Relaxed structures from a DFT study of an adlayer of SiH3 on Ru(0001)

They can include metastable forms and reference structures, such as a clean host or a free molecule. Learned potentials proposed many of the starting structures, and made any amorphous part.

A slab (H12Ru64Si4), relaxed in rev-vdW-DF2 with the first 32 atoms held:
80
Lattice="10.8425 0 0 -5.4212 9.3898 0 0 0 22.5" pbc="T T F"
Ru 0 1.565 6
Ru 2.711 1.565 6
Ru 5.421 1.565 6
Ru 8.132 1.565 6
Ru -1.355 3.912 6
Ru 1.355 3.912 6
Ru 4.066 3.912 6
Ru 6.777 3.912 6
Ru -2.711 6.26 6
Ru 0 6.26 6
Ru 2.711 6.26 6
Ru 5.421 6.26 6
Ru -4.066 8.607 6
Ru -1.355 8.607 6
Ru 1.355 8.607 6
Ru 4.066 8.607 6
Ru 1.355 0.783 8.138
Ru 4.066 0.783 8.138
Ru 6.777 0.783 8.138
Ru 9.487 0.783 8.138
Ru 0 3.13 8.138
Ru 2.711 3.13 8.138
Ru 5.421 3.13 8.138
Ru 8.132 3.13 8.138
Ru -1.355 5.477 8.138
Ru 1.355 5.477 8.138
Ru 4.066 5.477 8.138
Ru 6.777 5.477 8.138
Ru -2.711 7.825 8.138
Ru 0 7.825 8.138
Ru 2.711 7.825 8.138
Ru 5.421 7.825 8.138
Ru 0.004 1.555 10.271
Ru 2.718 1.561 10.277
Ru 5.428 1.564 10.269
Ru 8.141 1.56 10.275
Ru -1.346 3.909 10.252
Ru 1.359 3.933 10.255
Ru 4.063 3.914 10.258
Ru 6.781 3.907 10.269
Ru -2.706 6.249 10.251
Ru 0.028 6.244 10.252
Ru 2.695 6.246 10.255
Ru 5.428 6.256 10.277
Ru -4.048 8.597 10.26
Ru -1.344 8.609 10.251
Ru 1.363 8.601 10.252
Ru 4.077 8.609 10.271
Ru 4.088 0.788 12.312
Ru 6.778 0.812 12.312
Ru 9.458 0.799 12.316
Ru 5.444 3.117 12.312
Ru 8.107 3.114 12.312
Ru 6.783 5.455 12.311
Ru -2.685 7.81 12.329
Ru 1.359 0.794 12.389
Ru -0.089 3.072 12.377
Ru 2.793 3.075 12.383
Ru -1.452 5.43 12.38
Ru 4.155 5.433 12.382
Ru 5.413 7.816 12.39
Ru -0.008 7.933 12.38
Ru 2.717 7.931 12.378
Ru 1.348 5.482 12.624
H 3.031 2.841 14.031
H -0.337 2.887 14.033
H -1.772 5.346 14.03
H 4.476 5.344 14.031
H 2.752 8.241 14.033
H -0.095 8.254 14.029
H 1.209 0.84 14.11
Si 1.35 3.691 14.135
Si -0.226 6.39 14.133
Si 2.9 6.375 14.134
H 5.298 7.923 14.111
Si -3.914 8.52 14.158
H 1.351 3.602 15.627
H -0.295 6.431 15.626
H 2.977 6.42 15.627
H -3.858 8.487 15.655

A slab (H12Ru64Si4), relaxed in rev-vdW-DF2 with the first 32 atoms held:
80
Lattice="10.8425 0 0 -5.4212 9.3898 0 0 0 22.5" pbc="T T F"
Ru 0 1.565 6
Ru 2.711 1.565 6
Ru 5.421 1.565 6
Ru 8.132 1.565 6
Ru -1.355 3.912 6
Ru 1.355 3.912 6
Ru 4.066 3.912 6
Ru 6.777 3.912 6
Ru -2.711 6.26 6
Ru 0 6.26 6
Ru 2.711 6.26 6
Ru 5.421 6.26 6
Ru -4.066 8.607 6
Ru -1.355 8.607 6
Ru 1.355 8.607 6
Ru 4.066 8.607 6
Ru 1.355 0.783 8.138
Ru 4.066 0.783 8.138
Ru 6.777 0.783 8.138
Ru 9.487 0.783 8.138
Ru 0 3.13 8.138
Ru 2.711 3.13 8.138
Ru 5.421 3.13 8.138
Ru 8.132 3.13 8.138
Ru -1.355 5.477 8.138
Ru 1.355 5.477 8.138
Ru 4.066 5.477 8.138
Ru 6.777 5.477 8.138
Ru -2.711 7.825 8.138
Ru 0 7.825 8.138
Ru 2.711 7.825 8.138
Ru 5.421 7.825 8.138
Ru 0.014 1.557 10.242
Ru 8.135 1.563 10.247
Ru -1.352 3.911 10.247
Ru 6.79 3.905 10.247
Ru 2.719 1.56 10.254
Ru 5.432 1.557 10.268
Ru 1.368 3.913 10.275
Ru 4.079 3.927 10.271
Ru 2.732 6.247 10.272
Ru 5.415 6.242 10.271
Ru -2.698 6.254 10.268
Ru 0.008 6.263 10.254
Ru -4.058 8.603 10.254
Ru -1.348 8.603 10.272
Ru 1.357 8.599 10.254
Ru 4.072 8.596 10.275
Ru 4.062 0.743 12.316
Ru 1.41 0.751 12.341
Ru 6.761 0.773 12.325
Ru 8.132 3.13 12.338
Ru -1.355 5.496 12.325
Ru -2.678 7.849 12.316
Ru -0.049 7.853 12.31
Ru 9.449 0.788 12.364
Ru 2.669 3.082 12.377
Ru 5.455 3.077 12.378
Ru -0.023 3.16 12.364
Ru 1.272 5.466 12.377
Ru 6.84 5.474 12.378
Ru 2.679 7.903 12.377
Ru 5.442 7.886 12.377
Ru 4.08 5.469 12.628
H 6.736 2.336 13.436
H -2.721 4.735 13.436
H 0.931 5.555 14.039
H 2.432 8.154 14.039
H 9.313 0.876 14.082
Si 0.102 1.506 14.128
H 2.528 2.966 14.086
H -0.168 3.235 14.082
H 5.472 8.065 14.086
Si 4.124 3.67 14.179
Si 5.66 6.331 14.179
Si 2.555 6.35 14.165
H 0.188 1.457 15.622
H 4.158 3.622 15.677
H 5.72 6.325 15.677
H 2.49 6.388 15.658

A slab (H15Ru64Si5), relaxed in rev-vdW-DF2 with the first 32 atoms held:
84
Lattice="10.8425 0 0 -5.4212 9.3898 0 0 0 22.5" pbc="T T F"
Ru 0 1.565 6
Ru 2.711 1.565 6
Ru 5.421 1.565 6
Ru 8.132 1.565 6
Ru -1.355 3.912 6
Ru 1.355 3.912 6
Ru 4.066 3.912 6
Ru 6.777 3.912 6
Ru -2.711 6.26 6
Ru 0 6.26 6
Ru 2.711 6.26 6
Ru 5.421 6.26 6
Ru -4.066 8.607 6
Ru -1.355 8.607 6
Ru 1.355 8.607 6
Ru 4.066 8.607 6
Ru 1.355 0.783 8.138
Ru 4.066 0.783 8.138
Ru 6.777 0.783 8.138
Ru 9.487 0.783 8.138
Ru 0 3.13 8.138
Ru 2.711 3.13 8.138
Ru 5.421 3.13 8.138
Ru 8.132 3.13 8.138
Ru -1.355 5.477 8.138
Ru 1.355 5.477 8.138
Ru 4.066 5.477 8.138
Ru 6.777 5.477 8.138
Ru -2.711 7.825 8.138
Ru 0 7.825 8.138
Ru 2.711 7.825 8.138
Ru 5.421 7.825 8.138
Ru 0.013 1.569 10.248
Ru 8.137 1.566 10.24
Ru 6.786 3.909 10.239
Ru -2.696 6.26 10.245
Ru 2.723 1.563 10.262
Ru 5.426 1.558 10.251
Ru -1.347 3.913 10.267
Ru 1.366 3.931 10.271
Ru 4.064 3.919 10.277
Ru 2.693 6.244 10.277
Ru 0.029 6.251 10.271
Ru 5.426 6.255 10.254
Ru -4.063 8.602 10.278
Ru -1.346 8.611 10.262
Ru 1.365 8.595 10.273
Ru 4.071 8.601 10.252
Ru 1.38 0.752 12.314
Ru 4.039 0.763 12.302
Ru 5.458 7.843 12.337
Ru -2.72 7.859 12.314
Ru 6.743 0.763 12.354
Ru 9.526 0.764 12.364
Ru -0.044 3.086 12.372
Ru 2.762 3.06 12.382
Ru 5.389 3.101 12.351
Ru 8.148 3.138 12.388
Ru -1.409 5.459 12.368
Ru 4.128 5.468 12.375
Ru 6.787 5.526 12.363
Ru -0.026 7.901 12.383
Ru 2.735 7.881 12.373
Ru 1.355 5.477 12.652
H 10.811 0.011 13.437
H 6.767 7.003 13.44
H 2.888 2.712 14.039
H -0.287 8.181 14.037
H 6.647 0.743 14.079
Si 8.206 1.536 14.134
H -0.169 2.898 14.069
H 5.315 3.049 14.077
Si 6.783 3.994 14.13
H -1.651 5.475 14.065
H 4.387 5.504 14.07
H 2.88 8.086 14.069
Si 1.381 3.704 14.173
Si 2.871 6.35 14.187
Si -0.163 6.382 14.176
H 8.3 1.459 15.63
H 6.761 4.119 15.626
H 1.399 3.662 15.669
H -0.193 6.422 15.672
H 2.892 6.365 15.684

A slab (H15Ru64Si5), relaxed in rev-vdW-DF2 with the first 32 atoms held:
84
Lattice="10.8425 0 0 -5.4212 9.3898 0 0 0 22.5" pbc="T T F"
Ru 0 1.565 6
Ru 2.711 1.565 6
Ru 5.421 1.565 6
Ru 8.132 1.565 6
Ru -1.355 3.912 6
Ru 1.355 3.912 6
Ru 4.066 3.912 6
Ru 6.777 3.912 6
Ru -2.711 6.26 6
Ru 0 6.26 6
Ru 2.711 6.26 6
Ru 5.421 6.26 6
Ru -4.066 8.607 6
Ru -1.355 8.607 6
Ru 1.355 8.607 6
Ru 4.066 8.607 6
Ru 1.355 0.783 8.138
Ru 4.066 0.783 8.138
Ru 6.777 0.783 8.138
Ru 9.487 0.783 8.138
Ru 0 3.13 8.138
Ru 2.711 3.13 8.138
Ru 5.421 3.13 8.138
Ru 8.132 3.13 8.138
Ru -1.355 5.477 8.138
Ru 1.355 5.477 8.138
Ru 4.066 5.477 8.138
Ru 6.777 5.477 8.138
Ru -2.711 7.825 8.138
Ru 0 7.825 8.138
Ru 2.711 7.825 8.138
Ru 5.421 7.825 8.138
Ru 0.003 1.563 10.227
Ru 8.135 1.558 10.248
Ru -1.348 3.913 10.248
Ru 6.787 3.906 10.241
Ru 2.716 1.564 10.27
Ru 5.436 1.559 10.257
Ru 1.372 3.907 10.273
Ru 4.077 3.922 10.269
Ru 2.737 6.245 10.266
Ru 5.419 6.245 10.269
Ru -2.698 6.25 10.257
Ru 0.01 6.264 10.252
Ru -4.062 8.603 10.27
Ru -1.341 8.599 10.268
Ru 1.357 8.597 10.252
Ru 4.079 8.596 10.273
Ru 6.789 0.776 12.313
Ru 8.134 3.128 12.328
Ru -1.344 5.469 12.313
Ru 0.006 7.821 12.299
Ru 1.381 0.767 12.397
Ru 4.129 0.76 12.376
Ru 9.443 0.776 12.363
Ru 2.677 3.107 12.378
Ru 5.466 3.088 12.367
Ru -0.017 3.171 12.363
Ru 1.28 5.46 12.375
Ru 6.835 5.46 12.367
Ru -2.66 7.781 12.377
Ru 2.688 7.899 12.375
Ru 5.424 7.865 12.379
Ru 4.084 5.467 12.624
H 6.76 2.353 13.429
H 8.118 4.707 13.429
H 0.97 5.536 14.049
H 2.468 8.129 14.05
H 4.335 0.614 14.091
H 9.253 0.852 14.068
Si 0.017 1.555 14.124
H 2.53 3.051 14.093
H -0.176 3.298 14.068
H -2.431 7.677 14.091
H 5.399 8.021 14.093
Si 2.697 0.009 14.158
Si 4.154 3.684 14.176
Si 2.564 6.344 14.167
Si 5.662 6.297 14.176
H 0.088 1.514 15.62
H 2.617 0.055 15.652
H 4.189 3.621 15.676
H 5.735 6.298 15.676
H 2.511 6.375 15.662

A slab (H15Ru64Si5), relaxed in rev-vdW-DF2 with the first 32 atoms held:
84
Lattice="10.8425 0 0 -5.4212 9.3898 0 0 0 22.5" pbc="T T F"
Ru 0 1.565 6
Ru 2.711 1.565 6
Ru 5.421 1.565 6
Ru 8.132 1.565 6
Ru -1.355 3.912 6
Ru 1.355 3.912 6
Ru 4.066 3.912 6
Ru 6.777 3.912 6
Ru -2.711 6.26 6
Ru 0 6.26 6
Ru 2.711 6.26 6
Ru 5.421 6.26 6
Ru -4.066 8.607 6
Ru -1.355 8.607 6
Ru 1.355 8.607 6
Ru 4.066 8.607 6
Ru 1.355 0.783 8.138
Ru 4.066 0.783 8.138
Ru 6.777 0.783 8.138
Ru 9.487 0.783 8.138
Ru 0 3.13 8.138
Ru 2.711 3.13 8.138
Ru 5.421 3.13 8.138
Ru 8.132 3.13 8.138
Ru -1.355 5.477 8.138
Ru 1.355 5.477 8.138
Ru 4.066 5.477 8.138
Ru 6.777 5.477 8.138
Ru -2.711 7.825 8.138
Ru 0 7.825 8.138
Ru 2.711 7.825 8.138
Ru 5.421 7.825 8.138
Ru 0.005 6.248 10.249
Ru -2.701 6.253 10.248
Ru -4.051 8.595 10.243
Ru -1.352 8.617 10.243
Ru 0.009 1.563 10.27
Ru 2.719 1.557 10.269
Ru 5.425 1.563 10.263
Ru 8.131 1.574 10.252
Ru -1.349 3.907 10.289
Ru 1.351 3.913 10.254
Ru 4.067 3.924 10.276
Ru 6.788 3.897 10.253
Ru 5.42 6.249 10.269
Ru 2.713 6.256 10.27
Ru 1.374 8.596 10.27
Ru 4.065 8.6 10.266
Ru 4.066 0.774 12.309
Ru 4.031 5.502 12.32
Ru -2.692 7.82 12.317
Ru 2.712 7.786 12.32
Ru 6.727 0.746 12.372
Ru 9.511 0.743 12.352
Ru 1.359 0.789 12.366
Ru -0.029 3.094 12.385
Ru 2.755 3.084 12.375
Ru 5.368 3.104 12.372
Ru 8.152 3.146 12.438
Ru -1.402 5.478 12.385
Ru 6.765 5.529 12.364
Ru 5.35 7.784 12.372
Ru -0.025 7.891 12.37
Ru 1.402 5.508 12.456
H 9.59 0.522 14.04
H 2.879 2.784 14.034
H 6.576 5.711 14.048
H -0.286 8.15 14.021
H 6.659 0.611 14.081
H 1.227 0.823 14.092
Si 8.168 1.525 14.136
H -0.07 3.033 14.104
H 5.209 3.144 14.084
Si 1.458 3.904 14.148
Si 6.76 3.967 14.14
H -1.512 5.535 14.101
Si 0.031 6.371 14.146
H 5.21 7.797 14.08
Si -3.98 8.497 14.125
H 8.194 1.527 15.633
H 1.497 3.888 15.644
H 6.781 3.995 15.637
H 0.045 6.415 15.642
H -3.943 8.433 15.623

A slab (H15Ru64Si5), relaxed in rev-vdW-DF2 with the first 32 atoms held:
84
Lattice="10.8425 0 0 -5.4212 9.3898 0 0 0 22.5" pbc="T T F"
Ru 0 1.565 6
Ru 2.711 1.565 6
Ru 5.421 1.565 6
Ru 8.132 1.565 6
Ru -1.355 3.912 6
Ru 1.355 3.912 6
Ru 4.066 3.912 6
Ru 6.777 3.912 6
Ru -2.711 6.26 6
Ru 0 6.26 6
Ru 2.711 6.26 6
Ru 5.421 6.26 6
Ru -4.066 8.607 6
Ru -1.355 8.607 6
Ru 1.355 8.607 6
Ru 4.066 8.607 6
Ru 1.355 0.783 8.138
Ru 4.066 0.783 8.138
Ru 6.777 0.783 8.138
Ru 9.487 0.783 8.138
Ru 0 3.13 8.138
Ru 2.711 3.13 8.138
Ru 5.421 3.13 8.138
Ru 8.132 3.13 8.138
Ru -1.355 5.477 8.138
Ru 1.355 5.477 8.138
Ru 4.066 5.477 8.138
Ru 6.777 5.477 8.138
Ru -2.711 7.825 8.138
Ru 0 7.825 8.138
Ru 2.711 7.825 8.138
Ru 5.421 7.825 8.138
Ru 8.141 1.565 10.241
Ru 0.018 1.561 10.254
Ru 2.718 1.559 10.263
Ru 5.431 1.569 10.28
Ru -1.362 3.921 10.268
Ru 1.369 3.914 10.255
Ru 4.064 3.915 10.289
Ru 6.782 3.901 10.254
Ru -2.691 6.247 10.273
Ru 0.003 6.246 10.256
Ru 2.711 6.245 10.252
Ru 5.424 6.255 10.257
Ru -4.064 8.609 10.264
Ru -1.333 8.599 10.257
Ru 1.357 8.604 10.251
Ru 4.083 8.598 10.256
Ru 1.347 0.757 12.312
Ru -1.342 5.476 12.328
Ru 0.027 7.794 12.347
Ru 5.448 7.838 12.317
Ru 4.057 0.801 12.376
Ru 6.749 0.752 12.363
Ru 9.525 0.757 12.361
Ru -0.047 3.103 12.372
Ru 2.728 3.09 12.38
Ru 5.381 3.122 12.374
Ru 8.161 3.151 12.412
Ru 1.303 5.493 12.441
Ru 4.095 5.489 12.378
Ru 6.777 5.552 12.374
Ru -2.732 7.812 12.371
Ru 2.716 7.877 12.355
H 10.816 0.018 13.443
H 6.648 5.807 14.036
H 2.857 8.087 14.041
H 6.677 0.74 14.091
H 3.93 0.858 14.099
Si 8.234 1.527 14.133
H -0.153 2.876 14.059
H 2.754 2.947 14.094
H 5.27 3.162 14.09
Si 6.822 3.993 14.14
H 4.186 5.568 14.1
Si 2.637 6.354 14.149
H -2.895 7.907 14.091
Si -1.264 8.517 14.147
Si 1.277 3.888 14.153
H 8.314 1.488 15.631
H 1.255 3.9 15.649
H 6.811 4.055 15.636
H 2.614 6.386 15.645
H -1.178 8.48 15.642

A slab (H18Ru64Si6), relaxed in rev-vdW-DF2 with the first 32 atoms held:
88
Lattice="10.8425 0 0 -5.4212 9.3898 0 0 0 22.5" pbc="T T F"
Ru 0 1.565 6
Ru 2.711 1.565 6
Ru 5.421 1.565 6
Ru 8.132 1.565 6
Ru -1.355 3.912 6
Ru 1.355 3.912 6
Ru 4.066 3.912 6
Ru 6.777 3.912 6
Ru -2.711 6.26 6
Ru 0 6.26 6
Ru 2.711 6.26 6
Ru 5.421 6.26 6
Ru -4.066 8.607 6
Ru -1.355 8.607 6
Ru 1.355 8.607 6
Ru 4.066 8.607 6
Ru 1.355 0.783 8.138
Ru 4.066 0.783 8.138
Ru 6.777 0.783 8.138
Ru 9.487 0.783 8.138
Ru 0 3.13 8.138
Ru 2.711 3.13 8.138
Ru 5.421 3.13 8.138
Ru 8.132 3.13 8.138
Ru -1.355 5.477 8.138
Ru 1.355 5.477 8.138
Ru 4.066 5.477 8.138
Ru 6.777 5.477 8.138
Ru -2.711 7.825 8.138
Ru 0 7.825 8.138
Ru 2.711 7.825 8.138
Ru 5.421 7.825 8.138
Ru 6.785 3.902 10.243
Ru 2.707 6.26 10.244
Ru -4.055 8.61 10.242
Ru 0.017 1.573 10.266
Ru 2.716 1.555 10.252
Ru 5.434 1.565 10.282
Ru 8.131 1.566 10.252
Ru -1.347 3.896 10.265
Ru 1.345 3.913 10.264
Ru 4.067 3.905 10.263
Ru -2.701 6.257 10.262
Ru 0.013 6.258 10.252
Ru 5.428 6.257 10.25
Ru -1.359 8.612 10.284
Ru 1.361 8.594 10.28
Ru 4.068 8.61 10.262
Ru 0.002 3.129 12.324
Ru 4.107 5.461 12.341
Ru 6.775 5.519 12.34
Ru 5.388 7.795 12.341
Ru 6.754 0.746 12.374
Ru 1.333 0.821 12.424
Ru 4.109 0.779 12.377
Ru 9.542 0.766 12.37
Ru 5.391 3.12 12.361
Ru 8.177 3.135 12.425
Ru 2.7 3.183 12.37
Ru -1.395 5.437 12.37
Ru 1.335 5.431 12.425
Ru -2.688 7.799 12.363
Ru -0.015 7.861 12.373
Ru 2.725 7.858 12.363
H 4.291 5.432 14.036
H 6.691 5.694 14.035
H 5.262 7.659 14.036
H 6.71 0.64 14.091
H 9.687 0.595 14.055
H 4.231 0.804 14.092
Si 8.209 1.547 14.145
Si 2.689 1.638 14.147
H 5.293 3.156 14.086
H 2.752 3.395 14.056
Si 6.82 3.964 14.133
H -1.621 5.409 14.054
Si -0.051 6.2 14.145
Si 2.733 6.198 14.13
H -2.664 7.705 14.086
H 2.778 7.926 14.088
H -0.104 7.951 14.091
Si -4.132 8.619 14.131
H 8.238 1.544 15.642
H 2.679 1.669 15.644
H 6.841 4.008 15.631
H -0.073 6.175 15.643
H 2.76 6.158 15.629
H -4.18 8.612 15.63

A slab (H18Ru64Si6), relaxed in rev-vdW-DF2 with the first 32 atoms held:
88
Lattice="10.8425 0 0 -5.4212 9.3898 0 0 0 22.5" pbc="T T F"
Ru 0 1.565 6
Ru 2.711 1.565 6
Ru 5.421 1.565 6
Ru 8.132 1.565 6
Ru -1.355 3.912 6
Ru 1.355 3.912 6
Ru 4.066 3.912 6
Ru 6.777 3.912 6
Ru -2.711 6.26 6
Ru 0 6.26 6
Ru 2.711 6.26 6
Ru 5.421 6.26 6
Ru -4.066 8.607 6
Ru -1.355 8.607 6
Ru 1.355 8.607 6
Ru 4.066 8.607 6
Ru 1.355 0.783 8.138
Ru 4.066 0.783 8.138
Ru 6.777 0.783 8.138
Ru 9.487 0.783 8.138
Ru 0 3.13 8.138
Ru 2.711 3.13 8.138
Ru 5.421 3.13 8.138
Ru 8.132 3.13 8.138
Ru -1.355 5.477 8.138
Ru 1.355 5.477 8.138
Ru 4.066 5.477 8.138
Ru 6.777 5.477 8.138
Ru -2.711 7.825 8.138
Ru 0 7.825 8.138
Ru 2.711 7.825 8.138
Ru 5.421 7.825 8.138
Ru 0.005 1.57 10.241
Ru 2.726 1.558 10.243
Ru 8.126 1.57 10.24
Ru 6.787 3.901 10.24
Ru -4.061 8.615 10.247
Ru 5.43 1.56 10.256
Ru -1.353 3.914 10.265
Ru 1.359 3.93 10.262
Ru 4.062 3.92 10.272
Ru 0.024 6.245 10.265
Ru 2.694 6.246 10.274
Ru -2.702 6.26 10.262
Ru 5.428 6.259 10.264
Ru -1.351 8.611 10.273
Ru 1.363 8.591 10.274
Ru 4.07 8.599 10.27
Ru 1.369 0.805 12.305
Ru 4.071 0.789 12.302
Ru 6.779 5.521 12.344
Ru 6.725 0.75 12.362
Ru 9.536 0.755 12.354
Ru -0.042 3.08 12.367
Ru 2.756 3.059 12.367
Ru 5.374 3.091 12.358
Ru 8.154 3.137 12.412
Ru -1.41 5.452 12.366
Ru 4.117 5.462 12.365
Ru -2.695 7.826 12.369
Ru 5.417 7.815 12.364
Ru -0.022 7.893 12.372
Ru 2.725 7.872 12.373
Ru 1.35 5.462 12.648
H 9.68 0.616 14.041
H 2.914 2.791 14.039
H 6.702 5.701 14.033
H 6.626 0.671 14.073
Si 8.167 1.53 14.122
H -0.2 2.924 14.06
H 5.249 3.088 14.073
Si 6.774 3.955 14.121
H -1.62 5.4 14.063
H 4.324 5.433 14.066
H -2.724 7.712 14.106
H 5.442 7.743 14.103
H -0.172 8.141 14.051
H 2.807 8.06 14.074
Si -4.045 8.802 14.147
Si 1.376 3.68 14.167
Si 2.851 6.331 14.182
Si -0.159 6.365 14.171
H 8.204 1.513 15.62
H 6.783 3.994 15.62
H -4.063 8.893 15.646
H 1.385 3.632 15.664
H -0.204 6.396 15.668
H 2.891 6.353 15.68

A slab (H18Ru64Si6), relaxed in rev-vdW-DF2 with the first 32 atoms held:
88
Lattice="10.8425 0 0 -5.4212 9.3898 0 0 0 22.5" pbc="T T F"
Ru 0 1.565 6
Ru 2.711 1.565 6
Ru 5.421 1.565 6
Ru 8.132 1.565 6
Ru -1.355 3.912 6
Ru 1.355 3.912 6
Ru 4.066 3.912 6
Ru 6.777 3.912 6
Ru -2.711 6.26 6
Ru 0 6.26 6
Ru 2.711 6.26 6
Ru 5.421 6.26 6
Ru -4.066 8.607 6
Ru -1.355 8.607 6
Ru 1.355 8.607 6
Ru 4.066 8.607 6
Ru 1.355 0.783 8.138
Ru 4.066 0.783 8.138
Ru 6.777 0.783 8.138
Ru 9.487 0.783 8.138
Ru 0 3.13 8.138
Ru 2.711 3.13 8.138
Ru 5.421 3.13 8.138
Ru 8.132 3.13 8.138
Ru -1.355 5.477 8.138
Ru 1.355 5.477 8.138
Ru 4.066 5.477 8.138
Ru 6.777 5.477 8.138
Ru -2.711 7.825 8.138
Ru 0 7.825 8.138
Ru 2.711 7.825 8.138
Ru 5.421 7.825 8.138
Ru -0.002 1.575 10.241
Ru -1.342 3.898 10.24
Ru -2.706 6.253 10.243
Ru -4.064 8.603 10.245
Ru -1.361 8.598 10.248
Ru 2.722 1.569 10.268
Ru 5.432 1.554 10.265
Ru 8.135 1.56 10.257
Ru 1.363 3.913 10.272
Ru 4.069 3.931 10.266
Ru 6.772 3.916 10.271
Ru 2.735 6.246 10.265
Ru 5.405 6.246 10.27
Ru 0.013 6.259 10.268
Ru 1.356 8.614 10.266
Ru 4.072 8.594 10.269
Ru 6.796 0.792 12.301
Ru -2.725 7.812 12.309
Ru 1.402 0.75 12.354
Ru 4.085 0.794 12.362
Ru 9.442 0.756 12.359
Ru 0.026 3.145 12.412
Ru 2.67 3.093 12.372
Ru 5.475 3.071 12.369
Ru 8.089 3.097 12.358
Ru -1.354 5.533 12.352
Ru 1.307 5.459 12.371
Ru 6.833 5.472 12.362
Ru 0.019 7.833 12.366
Ru 2.693 7.9 12.367
Ru 5.445 7.878 12.365
Ru 4.071 5.479 12.646
H 1.529 0.591 14.043
H 5.641 2.837 14.047
H -1.446 5.725 14.04
H 2.566 8.155 14.047
H 9.354 0.678 14.073
H 4.19 0.826 14.101
Si 0.043 1.543 14.123
H 2.527 2.944 14.072
H 7.968 3.091 14.074
Si -1.353 3.962 14.123
H 1.093 5.434 14.07
H 7.062 5.464 14.061
H 0.096 7.918 14.105
H 5.536 8.079 14.065
Si -1.504 8.526 14.146
Si 4.095 3.719 14.171
Si 2.562 6.38 14.171
Si 5.59 6.356 14.178
H 0.078 1.529 15.622
H -1.345 4.005 15.622
H -1.598 8.477 15.643
H 4.108 3.672 15.668
H 2.526 6.414 15.669
H 5.618 6.372 15.676

A slab (H18Ru64Si6), relaxed in rev-vdW-DF2 with the first 32 atoms held:
88
Lattice="10.8425 0 0 -5.4212 9.3898 0 0 0 22.5" pbc="T T F"
Ru 0 1.565 6
Ru 2.711 1.565 6
Ru 5.421 1.565 6
Ru 8.132 1.565 6
Ru -1.355 3.912 6
Ru 1.355 3.912 6
Ru 4.066 3.912 6
Ru 6.777 3.912 6
Ru -2.711 6.26 6
Ru 0 6.26 6
Ru 2.711 6.26 6
Ru 5.421 6.26 6
Ru -4.066 8.607 6
Ru -1.355 8.607 6
Ru 1.355 8.607 6
Ru 4.066 8.607 6
Ru 1.355 0.783 8.138
Ru 4.066 0.783 8.138
Ru 6.777 0.783 8.138
Ru 9.487 0.783 8.138
Ru 0 3.13 8.138
Ru 2.711 3.13 8.138
Ru 5.421 3.13 8.138
Ru 8.132 3.13 8.138
Ru -1.355 5.477 8.138
Ru 1.355 5.477 8.138
Ru 4.066 5.477 8.138
Ru 6.777 5.477 8.138
Ru -2.711 7.825 8.138
Ru 0 7.825 8.138
Ru 2.711 7.825 8.138
Ru 5.421 7.825 8.138
Ru 2.727 1.57 10.23
Ru 5.423 1.57 10.237
Ru 4.077 3.904 10.237
Ru 0.009 1.561 10.263
Ru 8.135 1.57 10.262
Ru -1.353 3.926 10.273
Ru 1.35 3.914 10.27
Ru 6.782 3.912 10.271
Ru -2.69 6.245 10.272
Ru -0.019 6.245 10.264
Ru 2.715 6.263 10.26
Ru 5.432 6.253 10.261
Ru -4.06 8.609 10.262
Ru -1.351 8.595 10.267
Ru 1.365 8.598 10.262
Ru 4.062 8.597 10.258
Ru 1.367 0.785 12.315
Ru 4.019 0.755 12.347
Ru 2.665 3.099 12.348
Ru 2.707 7.819 12.299
Ru 6.824 0.733 12.361
Ru 9.464 0.758 12.353
Ru 0.046 3.084 12.379
Ru 5.437 3.139 12.408
Ru 8.079 3.085 12.377
Ru 1.404 5.471 12.362
Ru 4.052 5.543 12.36
Ru 6.715 5.452 12.373
Ru 5.392 7.815 12.357
Ru -2.72 7.885 12.378
Ru 0.019 7.872 12.366
Ru -1.368 5.47 12.651
H 6.98 0.528 14.031
H 3.939 5.781 14.029
H 3.923 0.692 14.062
H 9.355 0.656 14.098
Si 5.472 1.53 14.117
H 0.223 2.936 14.072
H 7.911 2.938 14.069
H 2.552 3.072 14.064
Si 4.063 3.974 14.116
H 1.612 5.438 14.064
H 6.49 5.41 14.067
H 5.233 7.781 14.1
H -2.774 8.11 14.071
H 0.078 8.07 14.067
Si 0.128 0.078 14.154
Si -1.357 3.717 14.178
Si 0.147 6.344 14.181
Si -2.877 6.354 14.18
H 0.222 0.132 15.65
H 5.511 1.511 15.615
H 4.068 4.021 15.614
H -1.363 3.67 15.675
H -2.922 6.374 15.677
H 0.18 6.364 15.679
